Relaxed structures: GaAs/ZnSe on AlAs(110)

Each layer is strained to the substrate's lattice, and an alloy is one quasirandom cell.

A superlattice of the two layers (As8Ga8Se8Zn8), relaxed in r2SCAN:
32
Lattice="4.0058 0 0 0 5.665 0 0 0 31.8968" pbc="T T T"
As 2.003 4.275 0.981
Ga 0 5.653 1.066
As 0 1.49 2.992
Ga 2.003 2.903 2.997
Ga 0 0.058 4.985
As 2.003 4.311 4.997
As 0 1.477 6.98
Ga 2.003 2.889 6.989
Ga 0 0.057 8.974
As 2.003 4.31 8.982
As 0 1.479 10.965
Ga 2.003 2.891 10.977
Ga 0 0.071 12.964
As 2.003 4.324 12.967
Ga 2.003 2.822 14.892
As 0 1.444 14.977
Zn 0 5.662 16.905
Se 2.003 4.207 16.955
Zn 2.003 2.761 18.942
Se 0 1.353 18.952
Se 2.003 4.195 20.927
Zn 0 5.607 20.942
Se 0 1.366 22.933
Zn 2.003 2.779 22.924
Se 2.003 4.198 24.917
Zn 0 5.612 24.925
Se 0 1.361 26.923
Zn 2.003 2.774 26.908
Se 2.003 4.183 28.9
Zn 0 5.592 28.908
Se 0 1.372 30.898
Zn 2.003 2.828 30.949
